Relaxed structures: P63mc AlN(10-10) on P4/nmm SrHBr(001)

6 cells of AlN(10-10) on 5 of SrHBr(001), with [1-210] along [110]; the film is strained by −0.1% and −4.0% in the plane and +1.3% along its normal. The learned potential PET-MAD placed the film on the substrate, for up to three pairs of terminations. DFT then relaxed up to 6 Å on each side of the interface, with the rest of the substrate held and the rest of the film rigid, and the same atoms of each slab alone.

The interface (84 Al, 30 Br, 30 H, 84 N and 30 Sr atoms), relaxed in r2SCAN+rVV10:
258
Lattice="4.2132 4.2132 0 -12.6396 8.4264 0 0 0 53.76" pbc="T T F"
Br -6.32 4.216 7.186
Br -2.107 4.216 7.186
Br 2.106 4.216 7.186
Br -10.533 8.429 7.186
Br -6.32 8.429 7.186
Sr 0.001 2.108 8.462
Sr -8.425 6.322 8.462
Sr -4.212 6.322 8.462
Sr 0.001 6.322 8.462
Sr -8.425 10.535 8.462
H 0.002 0.003 9.8
H -2.112 2.108 9.799
H 2.102 2.108 9.799
H -4.211 4.216 9.8
H 0.002 4.216 9.8
H -6.325 6.321 9.799
H -2.112 6.321 9.799
H -8.424 8.429 9.8
H -4.211 8.429 9.8
H -6.325 10.534 9.799
Sr -2.113 4.215 11.149
Sr 2.1 4.215 11.149
Sr -10.54 8.429 11.149
Sr -6.327 8.429 11.149
Sr -2.113 8.429 11.149
Br 0 2.107 12.326
Br -8.426 6.32 12.326
Br -4.213 6.32 12.326
Br 0 6.32 12.326
Br -8.426 10.533 12.326
Br -6.32 4.213 14.522
Br -2.107 4.213 14.522
Br 2.107 4.213 14.522
Br -10.533 8.426 14.522
Br -6.32 8.426 14.522
Sr 0 2.107 15.684
Sr -8.426 6.32 15.684
Sr -4.213 6.32 15.684
Sr 0 6.32 15.684
Sr -8.426 10.533 15.684
H 0 0 17.045
H -2.107 2.107 17.045
H 2.107 2.107 17.045
H -4.213 4.213 17.045
H 0 4.213 17.045
H -6.32 6.32 17.045
H -2.107 6.32 17.045
H -8.426 8.426 17.045
H -4.213 8.426 17.045
H -6.32 10.533 17.045
Sr -6.32 4.213 18.407
Sr -2.107 4.213 18.407
Sr 2.107 4.213 18.407
Sr -10.533 8.426 18.407
Sr -6.32 8.426 18.407
Br 0 2.107 19.569
Br -8.426 6.32 19.569
Br -4.213 6.32 19.569
Br 0 6.32 19.569
Br -8.426 10.533 19.569
Br -6.32 4.213 21.765
Br -2.107 4.213 21.765
Br 2.107 4.213 21.765
Br -10.533 8.426 21.765
Br -6.32 8.426 21.765
Sr -0.006 2.109 22.8
Sr -8.436 6.325 22.904
Sr -4.216 6.318 22.895
Sr -0.014 6.33 22.992
Sr -8.409 10.512 23.007
H -0.014 0.088 24.217
H -2.031 2.105 24.221
H 2.013 2.115 24.22
H -0.004 4.132 24.225
H -4.233 4.281 24.236
H -2.18 6.333 24.239
H -8.403 8.347 24.265
H -6.247 10.502 24.261
H -6.336 6.326 24.391
H -4.228 8.432 24.391
Sr 2.098 4.217 25.452
Sr -2.094 8.405 25.601
Sr -10.599 8.482 25.617
Sr -2.048 4.144 25.656
Sr -6.332 8.426 25.711
Br -8.444 10.546 26.424
Br -0.015 6.331 26.457
Br -0.01 2.09 26.94
Br -4.008 6.099 26.871
Br -8.733 6.593 27.042
N -1.811 3.755 29.305
N -10.913 8.645 29.311
N -7.382 5.111 29.4
N -5.362 7.304 29.378
N -8.827 10.766 29.448
Al -0.554 2.504 29.472
N 0.322 5.831 29.452
Al -4.1 6.049 29.491
Al -9.663 7.399 29.484
Al 1.545 4.609 29.693
Al -1.95 8.105 29.678
Al -7.597 9.538 29.671
Al -3.25 3.124 30.218
Al -1.182 5.192 30.222
Al -6.787 6.621 30.238
Al -4.679 8.729 30.237
Al -10.308 10.105 30.225
Al -8.162 12.249 30.22
N -1.065 0.949 30.307
N 0.995 3.009 30.316
N -4.576 4.467 30.301
N -2.522 6.521 30.308
N -8.13 7.937 30.322
N -5.993 10.075 30.314
Al -1.53 1.386 32.124
N -2.86 2.709 32.074
Al 0.556 3.472 32.127
N -0.768 4.801 32.076
Al -5.041 4.894 32.125
N -6.376 6.21 32.08
Al -2.952 6.984 32.128
N -4.27 8.318 32.08
Al -8.575 8.392 32.13
N -9.897 9.717 32.081
Al -6.45 10.517 32.127
N -7.776 11.839 32.078
N -0.053 1.994 33.049
N 2.05 4.107 33.029
Al -2.23 4.17 33.018
N -3.564 5.505 33.047
Al -7.844 5.572 33.016
Al -0.119 6.274 33.004
N -9.178 6.906 33.047
N -1.458 7.613 33.029
Al -5.744 7.685 33.013
N -7.08 9.023 33.032
Al -11.36 9.087 33.02
Al -9.252 11.193 33.004
Al -0.482 2.421 34.821
N -1.814 3.753 34.805
Al 1.625 4.528 34.821
N -7.432 5.157 34.805
Al -3.993 5.932 34.821
N 0.293 5.86 34.805
Al -9.611 7.337 34.821
N -5.325 7.264 34.805
Al -1.886 8.039 34.821
N -10.943 8.668 34.805
Al -7.504 9.443 34.821
N -8.836 10.775 34.805
Al -3.291 3.123 35.747
Al -1.184 5.229 35.747
Al -6.802 6.634 35.747
Al -4.695 8.74 35.747
Al -10.313 10.145 35.747
Al -8.206 12.252 35.747
N -1.112 0.945 35.762
N 0.995 3.051 35.762
N -4.623 4.456 35.762
N -2.516 6.562 35.762
N -8.134 7.967 35.762
N -6.027 10.073 35.762
Al -1.535 1.368 37.541
N -2.867 2.7 37.526
Al 0.571 3.475 37.541
N -0.761 4.806 37.526
Al -5.046 4.879 37.541
N -6.378 6.211 37.526
Al -2.94 6.986 37.541
N -4.272 8.317 37.526
Al -8.557 8.39 37.541
N -9.889 9.722 37.526
Al -6.451 10.497 37.541
N -7.783 11.829 37.526
N -0.058 1.998 38.483
N 2.048 4.104 38.483
Al -2.237 4.176 38.468
N -3.57 5.509 38.483
Al -7.855 5.58 38.468
Al -0.131 6.283 38.468
N -9.187 6.913 38.483
N -1.463 7.615 38.483
Al -5.748 7.687 38.468
N -7.081 9.02 38.483
Al -11.366 9.091 38.468
Al -9.259 11.198 38.468
N -1.814 3.753 40.246
N -7.432 5.157 40.246
N 0.293 5.86 40.246
N -5.325 7.264 40.246
N -10.943 8.668 40.246
N -8.836 10.775 40.246
Al -0.482 2.421 40.262
Al 1.625 4.528 40.262
Al -3.993 5.932 40.262
Al -9.611 7.337 40.262
Al -1.886 8.039 40.262
Al -7.504 9.443 40.262
N -1.112 0.945 41.204
Al -3.291 3.123 41.188
N 0.995 3.051 41.204
N -4.623 4.456 41.204
Al -1.184 5.229 41.188
Al -6.802 6.634 41.188
N -2.516 6.562 41.204
N -8.134 7.967 41.204
Al -4.695 8.74 41.188
Al -10.313 10.145 41.188
N -6.027 10.073 41.204
Al -8.206 12.252 41.188
Al -1.529 1.361 42.989
N -2.864 2.694 42.968
Al 0.578 3.467 42.989
N -0.757 4.801 42.968
Al -5.04 4.872 42.989
N -6.374 6.205 42.968
Al -2.933 6.979 42.989
N -4.268 8.312 42.968
Al -8.551 8.383 42.989
N -9.885 9.716 42.968
Al -6.444 10.489 42.989
N -7.779 11.823 42.968
N -0.06 1.998 43.921
N 2.047 4.105 43.921
Al -2.248 4.187 43.867
N -3.571 5.509 43.921
Al -7.866 5.591 43.867
Al -0.142 6.293 43.867
N -9.189 6.914 43.921
N -1.464 7.616 43.921
Al -5.76 7.698 43.867
N -7.082 9.021 43.921
Al -11.377 9.102 43.867
Al -9.27 11.209 43.867
N -1.797 3.733 45.693
N -7.414 5.138 45.693
N 0.31 5.84 45.693
N -5.308 7.244 45.693
N -10.925 8.649 45.693
N -8.819 10.755 45.693
Al -0.466 2.402 45.78
Al 1.641 4.508 45.78
Al -3.977 5.913 45.78
Al -9.594 7.317 45.78
Al -1.87 8.02 45.78
Al -7.488 9.424 45.78
Al -3.385 3.215 46.391
Al -1.278 5.321 46.391
Al -6.896 6.726 46.391
Al -4.789 8.832 46.391
Al -10.406 10.237 46.391
Al -8.3 12.343 46.391
N -1.103 0.93 46.612
N 1.004 3.037 46.612
N -4.614 4.441 46.612
N -2.507 6.548 46.612
N -8.125 7.952 46.612
N -6.018 10.059 46.612

The strained slab of P63mc AlN(10-10) alone (84 Al and 84 N atoms), relaxed in r2SCAN+rVV10:
168
Lattice="4.2132 4.2132 0 -12.6396 8.4264 0 0 0 30.24" pbc="T T F"
N -1.81 3.738 6.493
N -7.428 5.142 6.493
N 0.297 5.844 6.493
N -5.321 7.249 6.493
N -10.938 8.653 6.493
N -8.832 10.76 6.493
Al -0.583 2.511 6.724
Al 1.524 4.618 6.724
Al -4.094 6.022 6.724
Al -9.712 7.426 6.724
Al -1.987 8.129 6.724
Al -7.605 9.533 6.724
Al -3.28 3.101 7.328
Al -1.173 5.208 7.329
Al -6.791 6.612 7.328
Al -4.684 8.719 7.328
Al -10.302 10.123 7.329
Al -8.195 12.23 7.328
N -1.1 0.921 7.427
N 1.007 3.028 7.427
N -4.611 4.432 7.427
N -2.504 6.539 7.427
N -8.122 7.943 7.427
N -6.015 10.05 7.427
Al -1.55 1.373 9.247
N -2.875 2.697 9.192
Al 0.556 3.479 9.247
N -0.768 4.803 9.192
Al -5.061 4.883 9.247
N -6.385 6.208 9.192
Al -2.955 6.99 9.247
N -4.279 8.314 9.191
Al -8.572 8.395 9.247
N -9.897 9.719 9.191
Al -6.466 10.501 9.247
N -7.79 11.825 9.191
Al -2.236 4.165 10.126
Al -7.854 5.569 10.126
Al -0.129 6.272 10.126
Al -5.747 7.676 10.126
Al -11.365 9.081 10.126
Al -9.258 11.187 10.126
N -0.062 1.99 10.156
N 2.045 4.097 10.156
N -3.573 5.501 10.156
N -9.19 6.906 10.156
N -1.466 7.608 10.156
N -7.084 9.012 10.156
Al -0.488 2.418 11.936
N -1.82 3.75 11.92
Al 1.618 4.524 11.936
N -7.438 5.154 11.92
Al -3.999 5.929 11.936
N 0.286 5.856 11.92
Al -9.617 7.333 11.936
N -5.331 7.261 11.92
Al -1.893 8.035 11.936
N -10.949 8.665 11.92
Al -7.51 9.44 11.936
N -8.842 10.772 11.92
N -1.118 0.941 12.878
N 0.989 3.048 12.878
Al -3.297 3.119 12.862
N -4.629 4.452 12.878
Al -1.19 5.226 12.862
Al -6.808 6.63 12.862
N -2.522 6.559 12.878
N -8.14 7.963 12.878
Al -4.701 8.737 12.862
Al -10.319 10.141 12.862
N -6.033 10.07 12.878
Al -8.212 12.248 12.862
N -2.873 2.696 14.641
N -0.767 4.803 14.641
N -6.385 6.207 14.641
N -4.278 8.314 14.641
N -9.896 9.718 14.641
N -7.789 11.825 14.641
Al -1.542 1.365 14.657
Al 0.565 3.471 14.657
Al -5.052 4.876 14.657
Al -2.946 6.982 14.657
Al -8.563 8.387 14.657
Al -6.457 10.493 14.657
N -0.065 1.994 15.599
N 2.042 4.101 15.599
Al -2.244 4.173 15.583
N -3.576 5.505 15.599
Al -7.861 5.577 15.583
Al -0.137 6.279 15.583
N -9.193 6.91 15.599
N -1.469 7.612 15.599
Al -5.754 7.684 15.583
N -7.087 9.017 15.599
Al -11.372 9.088 15.583
Al -9.265 11.195 15.583
Al -0.488 2.418 17.378
N -1.82 3.75 17.362
Al 1.618 4.524 17.378
N -7.438 5.154 17.362
Al -3.999 5.929 17.378
N 0.286 5.856 17.362
Al -9.617 7.333 17.378
N -5.331 7.261 17.362
Al -1.893 8.035 17.378
N -10.949 8.665 17.362
Al -7.51 9.44 17.378
N -8.842 10.772 17.362
N -1.118 0.941 18.319
N 0.989 3.048 18.319
Al -3.297 3.119 18.304
N -4.629 4.452 18.319
Al -1.19 5.226 18.304
Al -6.808 6.63 18.304
N -2.522 6.559 18.319
N -8.14 7.963 18.319
Al -4.701 8.737 18.304
Al -10.319 10.141 18.304
N -6.033 10.07 18.319
Al -8.212 12.248 18.304
Al -1.535 1.357 20.105
N -2.87 2.691 20.083
Al 0.572 3.464 20.105
N -0.763 4.798 20.083
Al -5.046 4.869 20.105
N -6.381 6.202 20.083
Al -2.939 6.975 20.105
N -4.274 8.309 20.083
Al -8.557 8.379 20.105
N -9.892 9.713 20.083
Al -6.45 10.486 20.105
N -7.785 11.82 20.083
N -0.066 1.995 21.037
N 2.041 4.102 21.037
Al -2.255 4.183 20.983
N -3.577 5.506 21.037
Al -7.872 5.588 20.983
Al -0.148 6.29 20.983
N -9.195 6.91 21.037
N -1.47 7.613 21.037
Al -5.766 7.694 20.983
N -7.088 9.017 21.037
Al -11.383 9.099 20.983
Al -9.277 11.205 20.983
N -1.803 3.73 22.809
N -7.42 5.134 22.809
N 0.304 5.836 22.809
N -5.314 7.241 22.809
N -10.931 8.645 22.809
N -8.825 10.752 22.809
Al -0.472 2.398 22.896
Al 1.635 4.505 22.896
Al -3.983 5.91 22.896
Al -9.601 7.314 22.896
Al -1.876 8.016 22.896
Al -7.494 9.421 22.896
Al -3.391 3.211 23.507
Al -1.284 5.318 23.507
Al -6.902 6.722 23.507
Al -4.795 8.829 23.507
Al -10.413 10.233 23.507
Al -8.306 12.34 23.507
N -1.109 0.927 23.728
N 0.998 3.034 23.728
N -4.62 4.438 23.728
N -2.513 6.545 23.728
N -8.131 7.949 23.728
N -6.024 10.056 23.728
